Relaxed surfaces of ZnSb2 (P41212)

Miller indices refer to the conventional cell with roughly a = 5.9 Å, c = 21.0 Å. A slab's termination, or an adsorbate's site, needn't be the most stable one. Unless it was free, the lattice is the bulk crystal's, which may come from another functional.

A (001) slab (16 Sb and 8 Zn atoms), relaxed in r2SCAN+rVV10:
24
Lattice="5.919 0 0 0 5.919 0 0 0 33.2582" pbc="T T F"
Sb 4.767 4.054 6.928
Zn 0.626 2.332 7.727
Sb 5.809 0.018 8.711
Sb 2.952 2.862 8.778
Zn 3.871 0.856 10.268
Sb 1.972 4.932 10.372
Sb 5.007 1.903 12.387
Zn 0.941 3.79 12.493
Sb 2.895 2.807 13.98
Sb 0.142 5.765 14.03
Zn 2.098 0.831 15.515
Sb 3.949 4.861 15.624
Sb 1.058 1.97 17.634
Zn 5.088 3.821 17.743
Sb 0.154 5.777 19.228
Sb 3.112 3.024 19.278
Zn 2.129 4.978 20.765
Sb 4.016 0.912 20.872
Sb 0.987 3.947 22.886
Zn 5.063 2.048 22.99
Sb 5.901 0.11 24.547
Sb 3.057 2.967 24.48
Zn 3.587 5.293 25.531
Sb 1.865 1.152 26.331

A (104) slab (48 Sb and 24 Zn atoms), relaxed in r2SCAN+rVV10:
72
Lattice="5.919 0 0 0 31.6445 0 0 0 24.279" pbc="T T F"
Sb 2.001 28.849 6.549
Sb 3.195 31.402 6.499
Sb 2.725 7.762 6.776
Sb 3.198 15.781 7.319
Sb 2.593 23.595 7.418
Sb 3.767 20.982 7.559
Zn 3.601 5.525 7.694
Zn 1.32 0.981 7.829
Zn 3.94 27.633 7.777
Zn 2.373 13.477 8.131
Zn 4.617 8.885 8.161
Sb 1.97 3.523 8.327
Sb 1.271 17.267 8.564
Sb 4.537 25.217 8.615
Sb 4.009 11.463 8.668
Sb 0.106 28.924 8.696
Sb 5.017 31.536 8.717
Sb 0.984 7.858 9.013
Zn 1.983 19.721 8.981
Sb 5.815 5.239 9.082
Zn 5.066 15.905 9.245
Sb 0.048 13.393 9.341
Zn 0.751 23.645 9.333
Sb 5.788 21.208 9.477
Sb 3.056 26.487 10.806
Sb 3.022 2.914 10.904
Zn 3.83 0.412 11.008
Zn 1.03 28.352 11.075
Zn 2.102 8.421 11.317
Sb 3.09 10.882 11.256
Zn 4.979 4.62 11.494
Sb 3.881 16.425 11.541
Sb 2.786 19.041 11.461
Sb 2.087 23.99 11.64
Sb 1.015 12.748 11.882
Sb 4.96 20.731 12.132
Sb 2.001 30.541 12.147
Sb 3.975 6.88 12.397
Sb 5.046 27.281 12.639
Sb 0.922 3.202 12.738
Sb 5.745 0.586 12.818
Zn 2.019 15.007 12.785
Sb 0.13 8.745 13.023
Zn 5.061 11.206 12.962
Zn 3.989 22.92 13.204
Zn 0.871 19.215 13.271
Sb 0.063 16.713 13.375
Sb 0.097 24.784 13.473
Sb 2.828 30.063 14.802
Sb 3.007 6.235 14.938
Zn 3.71 27.627 14.946
Zn 2.107 3.722 15.034
Sb 2.856 14.388 15.197
Sb 3.943 11.769 15.266
Zn 4.942 31.551 15.298
Sb 1.05 8.164 15.611
Sb 2.058 19.735 15.562
Sb 3.066 22.347 15.583
Sb 4.231 2.36 15.715
Sb 1.578 26.054 15.664
Sb 4.929 16.104 15.952
Zn 5.333 6.15 16.148
Zn 1.658 10.742 16.118
Zn 4.279 18.646 16.45
Zn 0.98 23.638 16.502
Zn 0.641 14.102 16.585
Sb 0.807 30.29 16.72
Sb 5.553 27.677 16.861
Sb 0.239 3.846 16.96
Sb 5.684 11.865 17.503
Sb 4.96 22.423 17.73
Sb 0.235 19.87 17.78

A (111) slab (48 Sb and 24 Zn atoms), relaxed in r2SCAN+rVV10:
72
Lattice="8.3708 0 0 4.1854 21.4088 0 0 0 26.3092" pbc="T T F"
Sb 3.674 14.942 7.34
Sb 2.22 10.81 7.445
Sb 3.985 6.952 7.459
Sb 6.244 8.617 7.554
Zn 9.54 14.735 8.105
Sb 8.363 7.118 8.188
Sb 0.574 2.605 8.403
Sb 8.483 12.394 8.419
Sb 4.189 12.406 8.676
Zn 2.236 8.524 8.771
Zn 6.394 10.929 8.927
Zn 7.657 4.744 9.191
Sb 4.883 4.929 9.219
Sb 8.339 16.873 9.207
Zn 2.948 3.141 9.255
Sb 4.267 16.796 9.406
Zn 6.267 18.449 9.554
Zn 10.453 20.865 10.072
Sb 4.115 0.911 10.368
Sb 10.436 18.299 10.387
Sb 8.303 0.954 10.599
Zn 9.138 13 10.891
Sb 6.248 20.536 11.131
Sb 3.384 13.254 11.215
Sb 2.113 7.806 11.355
Sb 6.305 9.824 11.419
Sb 7.633 15.131 11.364
Zn 5.015 15.293 11.43
Sb 8.28 6.023 11.516
Sb 4.199 6.011 11.761
Zn 6.291 7.404 12.504
Sb 8.482 11.167 12.632
Sb 4.187 11.06 12.771
Zn 7.539 2.043 12.899
Sb 4.875 2.087 12.866
Zn 10.447 18.05 13.023
Zn 2.076 9.563 13.285
Sb 9.063 4.115 13.448
Zn 3.355 4.161 13.412
Sb 4.187 16.553 13.537
Sb 8.483 16.445 13.673
Zn 6.288 20.208 13.808
Sb 8.381 0.192 14.551
Sb 4.091 0.178 14.797
Zn 5.013 12.319 14.879
Sb 7.631 12.483 14.94
Sb 6.305 17.786 14.891
Sb 10.481 19.804 14.955
Sb 3.386 14.359 15.095
Sb 6.253 7.078 15.18
Zn 9.139 14.611 15.411
Sb 4.121 5.251 15.71
Sb 8.304 5.294 15.946
Sb 2.065 9.316 15.921
Zn 2.085 6.749 16.238
Zn 6.269 9.165 16.754
Sb 4.266 10.816 16.904
Sb 0.692 1.275 17.091
Zn 3.464 1.461 17.119
Zn 7.129 3.062 17.055
Sb 8.337 10.744 17.099
Zn 6.391 16.683 17.383
Zn 10.601 19.09 17.539
Sb 4.185 15.208 17.636
Sb 4.755 3.599 17.906
Sb 8.481 15.217 17.881
Sb 8.359 20.498 18.124
Zn 9.543 12.88 18.204
Sb 6.239 18.997 18.753
Sb 10.582 16.803 18.863
Sb 12.35 20.66 18.852
Sb 3.677 12.67 18.97
